Relaxed structures from a DFT study of Pt on Si's site at the 90° Shockley partial in Si (Fd-3m)

They can include metastable forms and reference structures, such as a clean host or a free molecule. Learned potentials proposed many of the starting structures, and made any amorphous part.

The defect in the dipole's cell (PtSi575, charge -1, net moment 1 μB), relaxed in r2SCAN:
576
Lattice="18.8602 -18.9094 0.0129 21.0645 18.9094 -0.0214 0 0 15.3992" pbc="T T T"
Si 19.636 -16.152 0.02
Si 21.824 -15.349 0.02
Si 15.057 -13.022 0.012
Si 21.738 -12.99 0.014
Si 17.279 -12.216 0.015
Si 23.923 -12.158 0.012
Si 10.547 -9.881 0.014
Si 17.259 -9.849 0.011
Si 23.906 -9.814 0.007
Si 19.486 -9.058 0.01
Si 19.526 -6.696 0.009
Si 26.145 -6.684 -0.001
Si 8.261 -5.887 0.009
Si 15.072 -5.904 0.004
Si 21.755 -5.902 0.005
Si 28.358 -5.908 0.022
Si 34.826 -3.661 0.005
Si 28.433 -3.557 0.034
Si 15.173 -3.536 0.003
Si 21.869 -3.542 0.004
Si 3.681 -2.757 0.022
Si 17.447 -2.761 0.002
Si 17.744 -0.411 0.01
Si 1.081 0.394 0.034
Si 20.26 2.743 0.002
Si 33.975 2.652 0.002
Si 7.339 2.791 0.002
Si 13.742 2.892 0.015
Si 29.314 3.415 0.011
Si 22.508 3.54 0
Si 36.187 3.519 0.003
Si 15.952 3.602 0.005
Si 29.351 5.82 0.014
Si 16.014 5.938 0.008
Si 22.616 5.899 0
Si 31.599 6.623 -0.004
Si 18.226 6.705 0.001
Si 24.86 6.676 0.002
Si 24.892 9.044 0.001
Si 11.644 9.067 -0.011
Si 18.249 9.05 0.006
Si 13.849 9.831 0.023
Si 20.457 9.846 -0.001
Si 27.127 9.828 0.011
Si 20.424 12.201 0
Si 27.103 12.203 0.001
Si 16.03 12.922 0
Si 22.632 12.994 -0.004
Si 22.538 15.352 -0.004
Si 18.113 16.127 -0.002
Si 3.347 -0.398 0.084
Si 7.63 0.427 0.073
Si 13.827 12.165 0.055
Si 30.641 -2.792 0.176
Si 13.348 0.61 0.262
Si 31.275 -0.55 0.732
Si 11.135 0.615 1.255
Si 11.723 -3.43 1.805
Si 33.412 -0.636 1.759
Si 10.576 2.867 1.759
Si 16.311 -16.156 1.937
Si 18.513 -15.352 1.944
Si 18.418 -12.995 1.937
Si 25.024 -12.958 1.922
Si 13.889 -12.269 1.936
Si 20.626 -12.201 1.936
Si 13.891 -9.875 1.928
Si 20.599 -9.845 1.932
Si 27.19 -9.815 1.906
Si 16.131 -9.071 1.938
Si 29.408 -9.089 1.925
Si 9.431 -9.049 1.94
Si 22.808 -9.042 1.933
Si 29.41 -6.768 1.932
Si 16.17 -6.693 1.939
Si 22.843 -6.691 1.93
Si 9.437 -6.643 1.929
Si 18.418 -5.912 1.935
Si 25.058 -5.904 1.923
Si 11.689 -5.83 1.868
Si 25.157 -3.552 1.924
Si 4.835 -3.534 1.95
Si 18.527 -3.547 1.937
Si 20.78 -2.754 1.925
Si 14.061 -2.706 1.907
Si 21.056 -0.402 1.908
Si 27.648 -0.423 1.873
Si 23.33 0.388 1.855
Si 37.706 0.394 1.92
Si 23.617 2.739 1.915
Si 4.073 2.761 1.935
Si 16.965 2.752 1.934
Si 32.718 3.358 1.922
Si 19.191 3.541 1.929
Si 25.907 3.489 1.911
Si 6.225 3.609 1.906
Si 12.71 3.729 1.92
Si 32.715 5.778 1.917
Si 19.296 5.896 1.927
Si 25.985 5.866 1.917
Si 12.733 6.037 1.929
Si 14.948 6.738 1.933
Si 21.52 6.695 1.924
Si 8.342 6.771 1.861
Si 28.264 9.027 1.934
Si 14.953 9.066 1.944
Si 21.555 9.054 1.926
Si 17.157 9.836 1.933
Si 23.78 9.846 1.923
Si 17.124 12.176 1.937
Si 23.756 12.21 1.924
Si 19.313 12.984 1.927
Si 25.98 13.009 1.925
Si 19.217 15.334 1.923
Si 21.401 16.141 1.921
Si 21.08 18.5 1.93
Si 31.603 -6.004 2.024
Si 33.783 -2.929 1.959
Si 27.374 -2.778 1.952
Si 7.06 -2.707 1.957
Si 14.53 -0.377 2.007
Si 4.479 0.414 2.004
Si 16.748 0.397 1.957
Si 30.37 2.631 2.003
Si 28.246 6.628 1.952
Si 31.595 -3.679 2.096
Si 6.792 -0.34 2.108
Si 29.846 0.325 2.342
Si 11.234 -0.344 3.463
Si 34.307 0.332 3.728
Si 9.466 3.684 3.695
Si 26.092 -9.066 3.838
Si 12.776 -9.039 3.845
Si 26.1 -6.738 3.848
Si 12.795 -6.638 3.823
Si 21.859 -3.55 3.848
Si 24.086 -2.757 3.843
Si 10.662 -2.652 3.753
Si 24.308 -0.403 3.816
Si 36.599 -0.42 3.814
Si 26.53 0.367 3.762
Si 33.985 2.695 3.826
Si 13.683 2.781 3.826
Si 22.518 3.538 3.839
Si 36.207 3.524 3.837
Si 22.626 5.902 3.843
Si 9.449 6.009 3.763
Si 31.606 6.625 3.848
Si 24.872 6.685 3.837
Si 24.908 9.061 3.842
Si 27.148 9.863 3.849
Si 27.146 12.255 3.845
Si 22.622 12.985 3.848
Si 22.523 15.341 3.845
Si 19.641 -16.149 3.87
Si 21.827 -15.345 3.871
Si 15.062 -13.019 3.857
Si 21.732 -12.994 3.862
Si 17.286 -12.219 3.861
Si 23.925 -12.194 3.857
Si 10.547 -9.879 3.86
Si 17.264 -9.854 3.858
Si 23.893 -9.851 3.854
Si 19.489 -9.064 3.857
Si 19.527 -6.703 3.855
Si 28.315 -6.033 3.853
Si 15.058 -5.876 3.862
Si 21.751 -5.906 3.853
Si 8.325 -5.806 3.863
Si 28.341 -3.725 3.861
Si 34.839 -3.637 3.903
Si 15.133 -3.498 3.868
Si 8.313 -3.39 3.855
Si 3.658 -2.765 3.866
Si 17.427 -2.748 3.863
Si 3.334 -0.405 3.874
Si 17.725 -0.397 3.917
Si 1.101 0.402 3.853
Si 13.432 0.422 3.9
Si 19.995 0.392 3.864
Si 20.269 2.744 3.851
Si 26.986 2.698 3.867
Si 7.293 2.893 3.857
Si 15.9 3.55 3.854
Si 29.351 5.819 3.906
Si 15.991 5.903 3.857
Si 18.208 6.68 3.852
Si 11.642 6.774 3.851
Si 18.24 9.029 3.853
Si 11.64 9.094 3.858
Si 13.859 9.814 3.879
Si 20.446 9.835 3.852
Si 13.847 12.136 3.911
Si 20.416 12.191 3.851
Si 16.032 12.936 3.876
Si 18.122 16.138 3.852
Si 30.476 -2.863 4.027
Si 29.323 3.42 3.953
Si 7.702 0.602 4.125
Si 29.901 -0.616 4.546
Si 9.907 0.606 5.124
Si 27.689 -0.611 5.527
Si 10.443 2.851 5.627
Si 11.714 -3.438 5.738
Si 33.43 -0.436 5.736
Si 37.714 0.393 5.73
Si 8.355 6.749 5.714
Si 16.296 -16.159 5.791
Si 18.504 -15.361 5.796
Si 18.411 -13.002 5.791
Si 25.021 -12.944 5.796
Si 13.938 -12.214 5.783
Si 20.62 -12.21 5.789
Si 20.589 -9.855 5.786
Si 13.915 -9.838 5.77
Si 27.196 -9.827 5.759
Si 9.43 -9.052 5.786
Si 16.151 -9.054 5.781
Si 22.797 -9.061 5.779
Si 29.402 -9.062 5.793
Si 9.436 -6.65 5.784
Si 16.184 -6.686 5.777
Si 22.822 -6.714 5.78
Si 29.402 -6.74 5.801
Si 31.608 -6.002 5.844
Si 18.429 -5.909 5.779
Si 25.032 -5.942 5.774
Si 11.684 -5.836 5.762
Si 18.539 -3.551 5.777
Si 25.096 -3.607 5.775
Si 4.82 -3.549 5.782
Si 27.304 -2.895 5.766
Si 20.789 -2.754 5.775
Si 33.713 -2.802 5.792
Si 7.03 -2.709 5.772
Si 14.023 -2.7 5.817
Si 21.063 -0.404 5.781
Si 4.315 0.406 5.828
Si 16.593 0.402 5.843
Si 23.298 0.403 5.757
Si 16.951 2.746 5.782
Si 4.075 2.771 5.785
Si 23.595 2.753 5.772
Si 19.186 3.532 5.773
Si 25.868 3.529 5.766
Si 32.857 3.5 5.783
Si 6.233 3.629 5.801
Si 12.657 3.583 5.753
Si 12.702 5.929 5.762
Si 19.294 5.891 5.775
Si 25.968 5.895 5.77
Si 32.781 5.874 5.771
Si 14.915 6.691 5.784
Si 21.52 6.686 5.769
Si 28.223 6.672 5.794
Si 14.939 9.03 5.8
Si 21.555 9.046 5.773
Si 28.255 9.054 5.779
Si 17.149 9.804 5.781
Si 23.779 9.835 5.769
Si 17.13 12.143 5.784
Si 23.751 12.2 5.769
Si 19.311 12.982 5.777
Si 25.971 12.998 5.768
Si 19.226 15.339 5.776
Si 21.411 16.144 5.775
Si 21.113 18.508 5.759
Si 31.584 -3.68 5.899
Si 6.525 -0.375 5.886
Si 14.269 -0.338 5.945
Si 30.63 2.679 5.868
Si 31.243 0.371 6.165
Si 9.815 -0.375 7.309
Si 26.745 0.339 7.52
Si 10.412 -2.684 7.596
Si 24.437 -0.405 7.628
Si 34.51 0.362 7.636
Si 9.463 3.677 7.588
Si 9.441 6 7.641
Si 19.636 -16.152 7.724
Si 21.825 -15.35 7.722
Si 15.067 -13.005 7.716
Si 21.736 -12.992 7.715
Si 17.289 -12.209 7.718
Si 23.921 -12.161 7.713
Si 10.549 -9.87 7.714
Si 17.262 -9.843 7.713
Si 23.901 -9.819 7.708
Si 12.786 -9.059 7.697
Si 19.488 -9.056 7.711
Si 26.108 -9.035 7.685
Si 12.817 -6.672 7.674
Si 19.524 -6.695 7.711
Si 26.134 -6.696 7.699
Si 8.262 -5.886 7.709
Si 15.074 -5.901 7.705
Si 21.752 -5.903 7.707
Si 28.346 -5.928 7.722
Si 28.393 -3.582 7.727
Si 34.816 -3.639 7.691
Si 8.189 -3.512 7.699
Si 15.174 -3.534 7.704
Si 21.86 -3.543 7.706
Si 3.683 -2.757 7.725
Si 17.449 -2.76 7.704
Si 24.094 -2.751 7.697
Si 17.745 -0.411 7.712
Si 36.723 -0.415 7.68
Si 1.081 0.394 7.747
Si 19.985 0.392 7.693
Si 20.256 2.743 7.701
Si 27.014 2.699 7.652
Si 34.006 2.699 7.718
Si 7.338 2.791 7.702
Si 13.742 2.892 7.715
Si 29.323 3.447 7.713
Si 22.502 3.541 7.696
Si 36.218 3.539 7.71
Si 15.952 3.601 7.705
Si 29.353 5.84 7.702
Si 16.015 5.936 7.709
Si 22.614 5.9 7.698
Si 31.606 6.637 7.695
Si 11.645 6.743 7.683
Si 18.227 6.701 7.702
Si 24.857 6.681 7.697
Si 18.252 9.045 7.707
Si 24.89 9.047 7.698
Si 11.644 9.066 7.691
Si 13.852 9.823 7.724
Si 20.457 9.845 7.699
Si 27.124 9.837 7.704
Si 20.425 12.201 7.702
Si 27.102 12.21 7.697
Si 16.027 12.935 7.693
Si 22.633 12.994 7.698
Si 22.541 15.353 7.7
Si 18.11 16.13 7.696
Si 3.348 -0.398 7.791
Si 7.631 0.428 7.773
Si 13.832 12.156 7.758
Si 30.608 -2.856 7.859
Si 13.35 0.609 7.962
Si 31.143 -0.607 8.34
Si 11.136 0.615 8.954
Si 33.328 -0.613 9.396
Si 11.724 -3.429 9.506
Si 27.591 -0.416 9.55
Si 10.577 2.866 9.459
Si 18.514 -15.353 9.649
Si 18.417 -12.996 9.642
Si 25.025 -12.957 9.623
Si 13.889 -12.267 9.639
Si 20.625 -12.202 9.639
Si 13.891 -9.873 9.63
Si 20.599 -9.845 9.634
Si 27.19 -9.814 9.607
Si 16.132 -9.07 9.64
Si 29.407 -9.087 9.627
Si 9.431 -9.046 9.64
Si 22.808 -9.041 9.634
Si 29.407 -6.766 9.635
Si 16.17 -6.692 9.641
Si 22.842 -6.691 9.631
Si 9.437 -6.641 9.629
Si 18.418 -5.911 9.637
Si 25.058 -5.903 9.624
Si 11.69 -5.829 9.569
Si 25.154 -3.551 9.624
Si 18.527 -3.547 9.64
Si 33.757 -2.903 9.632
Si 20.78 -2.754 9.631
Si 14.062 -2.706 9.608
Si 21.056 -0.402 9.615
Si 23.328 0.389 9.567
Si 37.684 0.39 9.644
Si 23.611 2.741 9.608
Si 4.075 2.761 9.637
Si 16.965 2.751 9.635
Si 32.716 3.371 9.632
Si 19.192 3.539 9.63
Si 25.897 3.496 9.597
Si 6.226 3.609 9.607
Si 12.711 3.729 9.62
Si 32.713 5.788 9.619
Si 19.297 5.894 9.628
Si 25.981 5.873 9.609
Si 12.734 6.037 9.63
Si 28.238 6.648 9.636
Si 14.949 6.738 9.634
Si 21.521 6.693 9.624
Si 8.342 6.772 9.562
Si 28.26 9.04 9.625
Si 14.954 9.066 9.647
Si 21.556 9.053 9.626
Si 17.156 9.838 9.629
Si 23.78 9.845 9.623
Si 17.121 12.179 9.63
Si 23.757 12.21 9.625
Si 19.311 12.985 9.627
Si 25.981 13.009 9.626
Si 19.212 15.337 9.624
Si 21.397 16.141 9.622
Si 21.067 18.499 9.641
Si 16.311 -16.157 9.652
Si 31.602 -6.01 9.719
Si 4.837 -3.535 9.652
Si 27.37 -2.773 9.651
Si 7.061 -2.707 9.658
Si 14.532 -0.377 9.708
Si 4.483 0.414 9.706
Si 16.75 0.396 9.659
Si 30.353 2.671 9.696
Si 31.585 -3.687 9.794
Si 6.795 -0.34 9.809
Si 29.773 0.367 9.931
Si 11.235 -0.344 11.163
Si 9.467 3.684 11.395
Si 26.1 -9.05 11.539
Si 12.774 -9.042 11.547
Si 26.117 -6.716 11.548
Si 12.794 -6.64 11.525
Si 24.096 -2.754 11.549
Si 10.662 -2.652 11.454
Si 24.326 -0.4 11.525
Si 36.526 -0.429 11.519
Si 34.177 0.287 11.461
Si 26.554 0.374 11.479
Si 33.95 2.664 11.541
Si 13.684 2.781 11.526
Si 22.52 3.537 11.539
Si 36.179 3.504 11.542
Si 22.627 5.901 11.543
Si 9.45 6.009 11.464
Si 24.873 6.683 11.537
Si 24.909 9.059 11.543
Si 27.147 12.252 11.546
Si 22.622 12.983 11.548
Si 22.521 15.34 11.545
Si 18.108 16.14 11.549
Si 19.643 -16.148 11.573
Si 21.829 -15.342 11.572
Si 15.049 -13.035 11.561
Si 21.735 -12.99 11.563
Si 17.275 -12.228 11.564
Si 23.928 -12.187 11.558
Si 10.546 -9.883 11.562
Si 17.259 -9.861 11.56
Si 23.9 -9.841 11.555
Si 19.486 -9.066 11.559
Si 19.527 -6.705 11.557
Si 28.333 -5.994 11.554
Si 15.056 -5.877 11.563
Si 21.753 -5.904 11.556
Si 8.325 -5.808 11.564
Si 28.387 -3.673 11.56
Si 34.823 -3.63 11.583
Si 15.132 -3.499 11.569
Si 21.866 -3.549 11.552
Si 8.314 -3.392 11.555
Si 3.656 -2.767 11.567
Si 17.427 -2.748 11.565
Si 3.334 -0.407 11.573
Si 17.727 -0.398 11.62
Si 1.102 0.402 11.553
Si 13.432 0.422 11.6
Si 19.999 0.391 11.571
Si 20.271 2.743 11.551
Si 26.969 2.716 11.551
Si 7.294 2.893 11.558
Si 29.279 3.463 11.637
Si 15.901 3.551 11.555
Si 29.336 5.845 11.584
Si 15.992 5.903 11.558
Si 31.598 6.621 11.552
Si 18.208 6.682 11.551
Si 11.642 6.775 11.551
Si 18.239 9.032 11.551
Si 11.639 9.095 11.558
Si 13.856 9.82 11.579
Si 20.446 9.834 11.551
Si 27.149 9.86 11.55
Si 13.84 12.143 11.615
Si 20.415 12.19 11.55
Si 16.024 12.942 11.562
Si 30.524 -2.782 11.713
Si 7.705 0.602 11.825
Si 30.047 -0.457 12.132
Si 9.909 0.606 12.824
Si 27.805 -0.565 13.215
Si 10.445 2.851 13.327
Si 11.713 -3.44 13.438
Si 37.692 0.384 13.416
Si 8.356 6.753 13.413
Si 21.099 18.506 13.448
Si 16.286 -16.167 13.491
Si 18.495 -15.364 13.494
Si 18.409 -13.004 13.49
Si 25.023 -12.942 13.495
Si 13.91 -12.244 13.483
Si 20.619 -12.209 13.489
Si 13.903 -9.86 13.47
Si 20.593 -9.852 13.485
Si 27.197 -9.823 13.458
Si 9.429 -9.056 13.488
Si 16.14 -9.066 13.481
Si 22.802 -9.052 13.479
Si 29.4 -9.056 13.491
Si 9.435 -6.653 13.485
Si 16.18 -6.695 13.477
Si 22.836 -6.703 13.48
Si 29.402 -6.733 13.5
Si 31.599 -5.978 13.544
Si 18.426 -5.914 13.479
Si 25.05 -5.92 13.474
Si 11.683 -5.838 13.463
Si 4.82 -3.552 13.482
Si 18.539 -3.554 13.477
Si 25.137 -3.58 13.475
Si 20.791 -2.755 13.476
Si 27.355 -2.846 13.469
Si 33.734 -2.832 13.501
Si 7.03 -2.71 13.471
Si 14.021 -2.7 13.517
Si 33.284 -0.515 13.49
Si 21.075 -0.405 13.486
Si 4.318 0.407 13.524
Si 16.591 0.403 13.543
Si 23.316 0.399 13.468
Si 30.506 2.599 13.503
Si 16.953 2.746 13.482
Si 4.078 2.772 13.484
Si 23.597 2.751 13.473
Si 32.773 3.418 13.482
Si 19.188 3.534 13.473
Si 25.868 3.526 13.47
Si 6.234 3.631 13.501
Si 12.657 3.584 13.453
Si 32.749 5.819 13.473
Si 12.702 5.929 13.461
Si 19.295 5.893 13.475
Si 25.968 5.892 13.472
Si 14.915 6.695 13.483
Si 21.522 6.685 13.47
Si 28.224 6.663 13.5
Si 14.937 9.034 13.499
Si 21.555 9.046 13.473
Si 28.255 9.047 13.483
Si 17.147 9.809 13.476
Si 23.781 9.833 13.47
Si 17.124 12.149 13.476
Si 23.751 12.197 13.469
Si 19.308 12.981 13.474
Si 25.973 12.993 13.47
Si 19.218 15.337 13.473
Si 21.404 16.143 13.47
Si 31.583 -3.652 13.601
Si 6.527 -0.375 13.584
Si 14.268 -0.338 13.645
Pt 31.151 0.38 13.962
Si 9.815 -0.375 15.009
Si 26.807 0.336 15.225
Si 10.411 -2.684 15.295
Si 24.478 -0.406 15.333
Si 34.487 0.317 15.319
Si 9.463 3.677 15.286
Si 9.441 6.001 15.34
Si 12.782 -9.065 15.396
Si 26.113 -9.027 15.384
Si 12.816 -6.677 15.373
Si 8.188 -3.513 15.398
Si 24.107 -2.747 15.394
Si 36.716 -0.421 15.367
Si 19.984 0.393 15.39
Si 27.012 2.698 15.362
Si 11.645 6.744 15.38
